Relaxed structures: P-3m1 CaMg2Sb2(10-11) on R-3c Al2O3(0001)

2 cells of CaMg2Sb2(10-11) on 4 of Al2O3(0001), with [1-210] along [1-210]; the film is strained by +2.1% and −3.8% in the plane and +0.4% along its normal. The learned potential PET-MAD placed the film on the substrate, for up to three pairs of terminations. DFT then relaxed up to 6 Å on each side of the interface, with the rest of the substrate held and the rest of the film rigid, and the same atoms of each slab alone.

The interface (64 Al, 14 Ca, 28 Mg, 96 O and 28 Sb atoms), relaxed in r2SCAN+rVV10:
230
Lattice="4.7491 0 0 0 16.4512 0 0 0 53.76" pbc="T T F"
Al 0.001 2.742 6.661
Al 2.375 6.855 6.661
Al 0.001 10.968 6.661
Al 2.375 15.081 6.661
O 3.249 0.062 6.854
O 0.804 1.268 6.854
O 3.071 2.781 6.853
O 0.875 4.175 6.854
O 3.178 5.381 6.854
O 0.697 6.894 6.853
O 3.249 8.288 6.854
O 0.804 9.494 6.854
O 3.071 11.007 6.853
O 0.875 12.4 6.854
O 3.178 13.606 6.854
O 0.697 15.12 6.853
Al 2.375 1.37 7.737
Al 0 5.483 7.737
Al 2.375 9.595 7.737
Al 0 13.708 7.737
Al 0 0 8
Al 2.375 4.112 8
Al 0 8.225 8
Al 2.375 12.338 8
O 1.637 0.089 9.001
O 3.853 1.371 9.002
O 1.634 2.649 9
O 4.012 4.202 9.001
O 1.478 5.484 9.002
O 4.009 6.762 9
O 1.637 8.315 9.001
O 3.853 9.596 9.002
O 1.634 10.875 9
O 4.012 12.427 9.001
O 1.478 13.709 9.002
O 4.009 14.988 9
Al 0 2.741 9.875
Al 2.375 6.854 9.875
Al 0 10.967 9.875
Al 2.375 15.079 9.875
Al 2.374 1.371 10.332
Al 0 5.484 10.332
Al 2.374 9.597 10.332
Al 0 13.709 10.332
O 0.727 1.482 11.178
O 3.295 2.742 11.178
O 0.727 4.001 11.178
O 3.102 5.595 11.178
O 0.92 6.855 11.178
O 3.102 8.114 11.178
O 0.727 9.708 11.178
O 3.295 10.967 11.178
O 0.727 12.227 11.178
O 3.102 13.821 11.178
O 0.92 15.08 11.178
O 3.102 16.34 11.178
Al 0 0 12.016
Al 2.375 4.113 12.016
Al 0 8.226 12.016
Al 2.375 12.338 12.016
Al 0 2.742 12.498
Al 2.375 6.855 12.498
Al 0 10.967 12.498
Al 2.375 15.08 12.498
O 1.454 0 13.336
O 4.022 1.26 13.336
O 1.647 2.853 13.336
O 3.829 4.113 13.336
O 1.647 5.372 13.336
O 4.022 6.966 13.336
O 1.454 8.226 13.336
O 4.022 9.485 13.336
O 1.647 11.079 13.336
O 3.829 12.338 13.336
O 1.647 13.598 13.336
O 4.022 15.192 13.336
Al 2.375 1.371 14.175
Al 0 5.484 14.175
Al 2.375 9.596 14.175
Al 0 13.709 14.175
Al 0 0 14.657
Al 2.375 4.113 14.657
Al 0 8.226 14.657
Al 2.375 12.338 14.657
O 3.102 0.111 15.495
O 0.92 1.371 15.495
O 3.102 2.631 15.495
O 0.727 4.224 15.495
O 3.295 5.484 15.495
O 0.727 6.743 15.495
O 3.102 8.337 15.495
O 0.92 9.596 15.495
O 3.102 10.856 15.495
O 0.727 12.45 15.495
O 3.295 13.709 15.495
O 0.727 14.969 15.495
Al 0 2.742 16.333
Al 2.375 6.855 16.333
Al 0 10.967 16.333
Al 2.375 15.08 16.333
Al 2.375 1.371 16.816
Al 0 5.484 16.816
Al 2.375 9.596 16.816
Al 0 13.709 16.816
O 4.022 1.482 17.654
O 1.454 2.742 17.654
O 4.022 4.001 17.654
O 1.647 5.595 17.654
O 3.829 6.855 17.654
O 1.647 8.114 17.654
O 4.022 9.708 17.654
O 1.454 10.967 17.654
O 4.022 12.227 17.654
O 1.647 13.821 17.654
O 3.829 15.08 17.654
O 1.647 16.34 17.654
Al 2.381 4.106 18.488
Al 4.742 8.232 18.482
Al 2.369 12.353 18.503
Al 0.005 16.439 18.496
Al 0.014 2.733 18.968
Al 2.361 6.845 18.972
Al 4.733 10.992 18.975
Al 2.387 15.077 18.982
O 3.307 0.022 19.791
O 0.764 1.268 19.83
O 3.124 2.849 19.805
O 0.916 4.116 19.828
O 3.112 5.384 19.836
O 0.712 6.951 19.842
O 3.255 8.221 19.82
O 0.699 9.494 19.818
O 3.07 11.054 19.81
O 3.099 13.602 19.812
O 0.762 15.181 19.835
O 0.9 12.351 19.851
Al 2.42 1.356 20.709
Al 2.334 9.606 20.691
Al 0 5.473 20.767
Al 4.736 13.724 20.833
Al 2.394 4.11 21.09
Al 4.688 8.223 21.095
Al 2.341 12.365 21.114
Al 0.059 16.44 21.11
O 1.737 2.655 21.943
O 3.932 12.441 21.904
O 4.051 15.048 21.887
O 1.652 0.099 22.041
O 3.897 1.338 21.966
O 3.985 4.195 21.988
O 1.477 5.423 22.002
O 3.991 6.793 22.026
O 1.543 8.347 21.96
O 3.79 9.549 21.97
O 1.597 10.89 22.022
O 1.519 13.653 22.107
Al 0.082 2.726 22.488
Al 2.3 6.869 22.521
Al 4.644 11.013 22.49
Al 2.475 15.054 22.568
Mg 2.221 9.555 23.499
Mg 2.497 1.388 23.562
Ca 4.584 5.415 23.961
Sb 4.017 10.958 25.024
Ca 1.312 13.113 24.955
Sb 0.205 2.612 25.058
Sb 2.084 7.093 25.2
Sb 3.27 15.358 25.161
Mg 0.941 0.162 26.12
Mg 4.369 8.443 26.12
Mg 1.394 3.32 27.512
Mg 3.729 11.483 27.727
Sb 3.767 4.652 28.345
Sb 1.337 12.886 28.306
Ca 3.628 15.038 28.641
Ca 1.452 6.703 28.719
Sb 1.313 0.739 28.891
Sb 3.796 8.91 28.912
Mg 3.737 2.121 29.694
Mg 1.363 10.346 29.694
Mg 3.739 5.054 31.125
Mg 1.365 13.28 31.125
Sb 1.363 6.455 31.872
Sb 3.737 14.681 31.872
Ca 1.363 0.387 32.192
Ca 3.738 8.612 32.192
Sb 3.739 2.546 32.515
Sb 1.364 10.772 32.515
Mg 1.363 3.948 33.263
Mg 3.737 12.174 33.263
Mg 1.365 6.882 34.693
Mg 3.739 15.107 34.693
Sb 1.363 0.057 35.44
Sb 3.737 8.283 35.44
Ca 3.738 2.214 35.76
Ca 1.363 10.44 35.76
Sb 1.364 4.374 36.083
Sb 3.739 12.6 36.083
Mg 3.737 5.776 36.831
Mg 1.363 14.001 36.831
Mg 1.365 0.483 38.261
Mg 3.739 8.709 38.261
Sb 3.737 1.885 39.008
Sb 1.363 10.11 39.008
Ca 1.363 4.042 39.328
Ca 3.738 12.267 39.328
Sb 3.739 6.201 39.651
Sb 1.364 14.427 39.651
Mg 1.363 7.603 40.399
Mg 3.737 15.829 40.399
Mg 3.739 2.311 41.829
Mg 1.365 10.537 41.829
Sb 1.363 3.712 42.577
Sb 3.737 11.938 42.577
Ca 3.739 5.85 42.924
Ca 1.365 14.075 42.924
Sb 1.365 8.036 43.212
Sb 3.739 16.262 43.212
Mg 1.366 1.225 43.991
Mg 3.74 9.451 43.991
Mg 1.37 4.19 45.372
Mg 3.744 12.416 45.372
Sb 3.742 5.557 46.204
Sb 1.367 13.783 46.204
Ca 1.367 7.662 46.349
Ca 3.742 15.888 46.349
Sb 1.37 1.601 46.848
Sb 3.745 9.827 46.848
Mg 3.744 3.008 47.195
Mg 1.369 11.233 47.195

The strained slab of P-3m1 CaMg2Sb2(10-11) alone (14 Ca, 28 Mg and 28 Sb atoms), relaxed in r2SCAN+rVV10:
70
Lattice="4.7491 0 0 0 16.4512 0 0 0 36" pbc="T T F"
Mg 3.678 1.413 6.566
Mg 1.303 9.638 6.566
Sb 1.303 2.825 6.902
Sb 3.677 11.051 6.902
Ca 3.678 4.982 7.421
Ca 1.303 13.207 7.421
Sb 1.303 7.086 7.55
Sb 3.678 15.311 7.55
Mg 1.303 0.228 8.391
Mg 3.678 8.454 8.391
Mg 1.304 3.197 9.767
Mg 3.679 11.422 9.767
Sb 3.679 4.597 10.544
Sb 1.304 12.823 10.544
Ca 1.304 6.785 10.837
Ca 3.679 15.01 10.837
Sb 1.304 0.712 11.195
Sb 3.679 8.937 11.195
Mg 3.679 2.095 11.921
Mg 1.304 10.321 11.921
Mg 3.68 5.029 13.352
Mg 1.306 13.254 13.352
Sb 1.304 6.43 14.099
Sb 3.679 14.656 14.099
Ca 1.305 0.361 14.419
Ca 3.679 8.587 14.419
Sb 3.68 2.521 14.742
Sb 1.306 10.747 14.742
Mg 1.304 3.923 15.489
Mg 3.679 12.148 15.489
Mg 1.306 6.856 16.92
Mg 3.68 15.082 16.92
Sb 1.304 0.032 17.667
Sb 3.679 8.258 17.667
Ca 3.679 2.189 17.987
Ca 1.305 10.414 17.987
Sb 1.306 4.349 18.31
Sb 3.68 12.574 18.31
Mg 3.679 5.75 19.057
Mg 1.304 13.976 19.057
Mg 1.306 0.458 20.488
Mg 3.68 8.684 20.488
Sb 3.679 1.859 21.235
Sb 1.304 10.085 21.235
Ca 1.305 4.016 21.555
Ca 3.679 12.242 21.555
Sb 3.68 6.176 21.878
Sb 1.306 14.402 21.878
Mg 1.304 7.578 22.625
Mg 3.679 15.803 22.625
Mg 3.68 2.286 24.056
Mg 1.306 10.511 24.056
Sb 1.304 3.687 24.803
Sb 3.679 11.912 24.803
Ca 3.68 5.824 25.151
Ca 1.306 14.05 25.151
Sb 1.306 8.011 25.438
Sb 3.68 16.237 25.438
Mg 1.307 1.2 26.217
Mg 3.682 9.425 26.217
Mg 1.311 4.165 27.599
Mg 3.686 12.391 27.599
Sb 3.683 5.532 28.43
Sb 1.308 13.758 28.43
Ca 1.309 7.637 28.576
Ca 3.683 15.862 28.576
Sb 1.312 1.576 29.074
Sb 3.686 9.801 29.074
Mg 3.685 2.982 29.421
Mg 1.311 11.208 29.421
